Relaxed structures: I-42d ZnSnP2(110) on Fm-3m BaSe(100)

3 cells of ZnSnP2(110) on 6 of BaSe(100), with [1-11] along [001]; the film is strained by +1.6% and −4.3% in the plane and +1.3% along its normal. The learned potential PET-MAD placed the film on the substrate, for up to three pairs of terminations. DFT then relaxed up to 6 Å on each side of the interface, with the rest of the substrate held and the rest of the film rigid, and the same atoms of each slab alone.

The interface (36 Ba, 72 P, 36 Se, 36 Sn and 36 Zn atoms), relaxed in r2SCAN+rVV10:
216
Lattice="4.6734 4.6734 0 -14.0203 14.0203 0 0 0 56" pbc="T T F"
Se 0.002 0.005 7.038
Se -4.672 4.679 7.038
Se 0.002 4.679 7.038
Se -9.345 9.352 7.038
Se -4.672 9.352 7.038
Se -9.345 14.026 7.038
Ba -2.334 2.341 7.061
Ba 2.339 2.341 7.061
Ba -7.008 7.014 7.061
Ba -2.334 7.014 7.061
Ba -11.681 11.687 7.061
Ba -7.008 11.687 7.061
Ba 0.003 0.005 10.291
Se -2.335 2.343 10.296
Se 2.338 2.343 10.296
Ba -4.67 4.679 10.291
Ba 0.003 4.679 10.291
Se -7.008 7.017 10.296
Se -2.335 7.017 10.296
Ba -9.344 9.352 10.291
Ba -4.67 9.352 10.291
Se -11.682 11.69 10.296
Se -7.009 11.69 10.296
Ba -9.344 14.026 10.291
Se 0 0 13.611
Ba -2.337 2.337 13.611
Ba 2.337 2.337 13.611
Se -4.673 4.673 13.611
Se 0 4.673 13.611
Ba -7.01 7.01 13.611
Ba -2.337 7.01 13.611
Se -9.347 9.347 13.611
Se -4.673 9.347 13.611
Ba -11.684 11.684 13.611
Ba -7.01 11.684 13.611
Se -9.347 14.02 13.611
Ba 0 0 16.916
Se -2.337 2.337 16.916
Se 2.337 2.337 16.916
Ba -4.673 4.673 16.916
Ba 0 4.673 16.916
Se -7.01 7.01 16.916
Se -2.337 7.01 16.916
Ba -9.347 9.347 16.916
Ba -4.673 9.347 16.916
Se -11.684 11.684 16.916
Se -7.01 11.684 16.916
Ba -9.347 14.02 16.916
Ba 2.308 2.306 20.157
Se -0.121 4.59 20.245
Se 4.629 4.657 20.22
Ba 2.269 6.888 20.203
Ba -6.966 7.035 20.229
Se -9.22 9.368 20.246
Ba -11.631 11.73 20.154
Ba -6.957 11.769 20.217
Se -9.293 14.075 20.152
Ba -2.373 6.942 20.301
Se -0.042 9.283 20.271
Se -4.616 9.361 20.309
Se 2.235 2.311 23.273
Se -11.576 11.896 23.29
Se -6.891 11.958 23.411
Ba -9.28 14.217 23.397
Ba -9.32 18.553 23.542
Ba -0.175 4.345 23.565
Se 2.122 6.571 23.585
Ba -0.054 9.141 23.584
Ba -4.735 9.592 23.6
Ba -9.323 9.661 23.588
Se -2.398 6.743 23.667
Se -6.78 6.961 23.933
P -10.587 15.669 26.292
P -0.32 2.462 26.368
Sn 1.963 6.416 26.42
Zn -2.002 6.96 26.401
P -3.764 8.527 26.416
P -7.717 9.474 26.429
Sn -6.121 7.602 26.52
P 0.104 7.984 26.504
P -6.727 14.744 26.473
Zn -12.65 14.969 27.012
Zn -5.035 13.235 27.082
Sn -8.991 14.086 27.188
P -2.245 5.439 28.321
P 1.922 4.715 28.426
Zn -10.577 16.902 28.416
Sn -0.376 3.746 28.523
Zn -4.344 4.378 28.544
Zn -7.484 10.484 28.505
P -5.403 11.528 28.544
P -13.123 13.229 28.461
P -6.015 6.093 28.553
Sn -3.614 9.758 28.569
Sn -11.342 11.442 28.578
P -9.03 12.267 28.807
P -10.642 15.557 30.423
Zn 1.922 5.968 30.499
Sn -2.001 6.706 30.5
Zn -5.929 7.467 30.505
P 0.281 7.705 30.471
P -7.536 9.222 30.493
P -0.659 2.339 30.614
Sn -5.153 12.955 30.579
Zn -9.053 13.802 30.627
Sn -12.919 14.566 30.584
P -3.814 8.448 30.684
P -6.932 14.747 30.669
P 1.652 4.611 32.48
P -6.137 6.169 32.48
P -9.252 12.4 32.48
Zn -0.456 3.619 32.573
Sn -4.344 4.393 32.576
Zn -3.571 9.85 32.573
Sn -7.46 10.624 32.576
Zn -11.36 11.408 32.573
Sn -10.576 16.855 32.576
P -2.07 5.365 32.656
P -5.185 11.596 32.656
P -12.974 13.154 32.656
P -0.515 2.251 34.504
P -3.63 8.482 34.504
P -6.746 14.713 34.504
Sn 1.885 5.949 34.583
Zn -2.014 6.736 34.585
Sn -5.904 7.506 34.583
Zn -5.129 12.967 34.585
Sn -9.019 13.738 34.583
Zn -12.918 14.525 34.585
P 0.095 7.726 34.677
P -7.694 9.283 34.677
P -10.81 15.514 34.677
P -2.242 5.39 36.514
P -5.358 11.621 36.514
P -13.147 13.179 36.514
Sn -0.45 3.614 36.61
Zn -4.35 4.398 36.607
Sn -3.566 9.845 36.61
Zn -7.466 10.629 36.607
Sn -11.354 11.403 36.61
Zn -10.581 16.86 36.607
P 1.825 4.586 36.689
P -5.964 6.144 36.689
P -9.08 12.375 36.689
P 0.264 7.703 38.538
P -7.525 9.261 38.538
P -10.64 15.492 38.538
Zn 1.881 5.957 38.619
Sn -2.009 6.728 38.617
Zn -5.908 7.515 38.619
Sn -5.125 12.959 38.617
Zn -9.024 13.746 38.619
Sn -12.914 14.517 38.617
P -0.684 2.273 38.711
P -3.8 8.504 38.711
P -6.915 14.736 38.711
P 1.652 4.611 40.548
P -6.137 6.169 40.548
P -9.252 12.4 40.548
Zn -0.456 3.619 40.641
Sn -4.344 4.393 40.644
Zn -3.571 9.85 40.641
Sn -7.46 10.624 40.644
Zn -11.36 11.408 40.641
Sn -10.576 16.855 40.644
P -2.07 5.365 40.723
P -5.185 11.596 40.723
P -12.974 13.154 40.723
P -0.515 2.251 42.572
P -3.63 8.482 42.572
P -6.746 14.713 42.572
Sn 1.885 5.949 42.651
Zn -2.014 6.736 42.653
Sn -5.904 7.506 42.651
P 0.095 7.726 42.745
P -7.694 9.283 42.745
Zn -5.129 12.967 42.653
Sn -9.019 13.738 42.651
Zn -12.918 14.525 42.653
P -10.81 15.514 42.745
P -2.239 5.407 44.574
P -5.355 11.638 44.574
P -13.144 13.196 44.574
Sn -0.457 3.623 44.662
Zn -4.348 4.414 44.655
Sn -3.573 9.855 44.662
Zn -7.464 10.645 44.655
Sn -11.362 11.412 44.662
Zn -10.58 16.876 44.655
P 1.82 4.606 44.784
P -5.969 6.164 44.784
P -9.085 12.395 44.784
P 0.302 7.686 46.591
P -7.487 9.244 46.591
P -10.603 15.475 46.591
Sn -1.989 6.759 46.694
Sn -5.104 12.99 46.694
Sn -12.893 14.548 46.694
P -0.693 2.278 46.76
Zn 1.886 5.89 46.83
Zn -5.903 7.448 46.83
P -3.809 8.509 46.76
Zn -9.019 13.679 46.83
P -6.924 14.74 46.76
Zn -0.339 3.995 48.295
Sn -4.371 4.777 48.341
Zn -3.455 10.226 48.295
Sn -7.487 11.008 48.341
Zn -11.244 11.784 48.295
Sn -10.602 17.239 48.341
P -2.073 5.516 48.884
P -5.188 11.747 48.884
P -12.977 13.305 48.884
P 1.709 4.803 48.965
P -6.08 6.361 48.965
P -9.196 12.592 48.965

The strained slab of I-42d ZnSnP2(110) alone (72 P, 36 Sn and 36 Zn atoms), relaxed in r2SCAN+rVV10:
144
Lattice="4.6734 4.6734 0 -14.0203 14.0203 0 0 0 35.84" pbc="T T F"
P -0.495 2.396 6.647
P 0.146 7.92 6.556
P -3.61 8.628 6.647
P -7.643 9.478 6.556
P -6.726 14.858 6.647
P -10.759 15.709 6.556
Sn 1.87 6.345 7.2
Sn -5.919 7.904 7.2
Sn -9.035 14.135 7.2
Zn -1.89 7.118 7.266
Zn -5.005 13.349 7.266
Zn -12.794 14.907 7.266
Zn 0.331 8.983 8.709
Zn -7.458 10.541 8.71
Zn -10.574 16.772 8.71
Sn -0.433 3.645 8.832
P -2.257 5.389 8.772
Sn -3.547 9.877 8.832
Sn -11.337 11.435 8.832
P -5.372 11.621 8.772
P -13.161 13.179 8.772
P 1.876 4.56 8.937
P -5.912 6.118 8.937
P -9.028 12.349 8.937
P 0.262 7.712 10.749
P -7.526 9.27 10.749
P -10.642 15.501 10.749
P -0.682 2.29 10.947
Zn 1.884 5.967 10.879
Sn -2.022 6.733 10.874
Zn -5.905 7.525 10.879
P -3.797 8.521 10.947
Sn -5.137 12.965 10.875
Zn -9.021 13.756 10.879
Sn -12.926 14.523 10.875
P -6.913 14.753 10.947
P 1.654 4.604 12.787
P -6.135 6.162 12.787
P -9.251 12.393 12.787
Zn -0.454 3.612 12.88
Sn -4.343 4.386 12.883
Zn -3.569 9.844 12.88
Sn -7.458 10.617 12.883
Zn -11.358 11.401 12.88
Sn -10.574 16.848 12.883
P -2.068 5.358 12.962
P -5.183 11.589 12.962
P -12.972 13.147 12.962
P -0.513 2.244 14.811
P -3.628 8.475 14.811
P -6.744 14.706 14.811
Sn 1.887 5.942 14.89
Zn -2.012 6.729 14.892
Sn -5.902 7.5 14.89
Zn -5.127 12.961 14.892
Sn -9.017 13.731 14.89
Zn -12.917 14.518 14.892
P 0.097 7.719 14.984
P -7.692 9.277 14.984
P -10.808 15.508 14.984
P -2.24 5.383 16.821
P -5.356 11.614 16.821
P -13.145 13.172 16.821
Sn -0.448 3.607 16.917
Zn -4.348 4.391 16.914
Sn -3.564 9.838 16.917
Zn -7.464 10.623 16.914
Sn -11.353 11.396 16.917
Zn -10.579 16.854 16.914
P 1.827 4.579 16.996
P -5.962 6.137 16.996
P -9.078 12.368 16.996
P 0.266 7.696 18.845
P -7.523 9.254 18.845
P -10.639 15.485 18.845
Zn 1.883 5.95 18.926
Sn -2.007 6.721 18.924
Zn -5.906 7.508 18.926
Sn -5.123 12.952 18.924
Zn -9.022 13.74 18.926
Sn -12.912 14.51 18.924
P -0.682 2.266 19.018
P -3.798 8.498 19.018
P -6.913 14.729 19.018
Zn -0.454 3.612 20.948
P 1.654 4.604 20.855
P -6.135 6.162 20.855
Zn -3.569 9.844 20.948
Zn -11.358 11.401 20.948
P -9.251 12.393 20.855
Sn -4.343 4.386 20.951
P -2.068 5.358 21.03
Sn -7.458 10.617 20.951
P -5.183 11.589 21.03
P -12.972 13.147 21.03
Sn -10.574 16.848 20.951
P -0.513 2.244 22.879
P -3.628 8.475 22.879
P -6.744 14.706 22.879
Sn 1.887 5.942 22.958
Zn -2.012 6.729 22.96
Sn -5.902 7.5 22.958
Zn -5.127 12.961 22.96
Sn -9.017 13.731 22.958
Zn -12.917 14.518 22.96
P 0.097 7.719 23.052
P -7.692 9.277 23.052
P -10.808 15.508 23.052
P -2.237 5.4 24.881
P -5.353 11.631 24.881
P -13.142 13.189 24.881
Sn -0.455 3.617 24.969
Zn -4.347 4.407 24.962
Sn -3.571 9.848 24.969
Zn -7.462 10.638 24.962
Sn -11.36 11.406 24.969
Zn -10.578 16.869 24.962
P 1.822 4.6 25.09
P -5.967 6.157 25.09
P -9.083 12.389 25.09
P 0.304 7.68 26.898
P -7.485 9.237 26.898
P -10.601 15.469 26.898
Sn -1.987 6.752 27.001
Sn -5.103 12.983 27.001
Sn -12.892 14.541 27.001
P -0.691 2.271 27.067
Zn 1.888 5.884 27.137
Zn -5.901 7.441 27.137
P -3.807 8.502 27.067
Zn -9.017 13.673 27.137
P -6.922 14.733 27.067
Zn -0.337 3.989 28.602
Sn -4.369 4.77 28.648
Zn -3.453 10.22 28.602
Sn -7.485 11.001 28.648
Zn -11.242 11.778 28.602
Sn -10.601 17.232 28.648
P -2.071 5.509 29.191
P -5.187 11.741 29.191
P -12.976 13.298 29.191
P 1.711 4.796 29.272
P -6.078 6.354 29.272
P -9.194 12.585 29.272
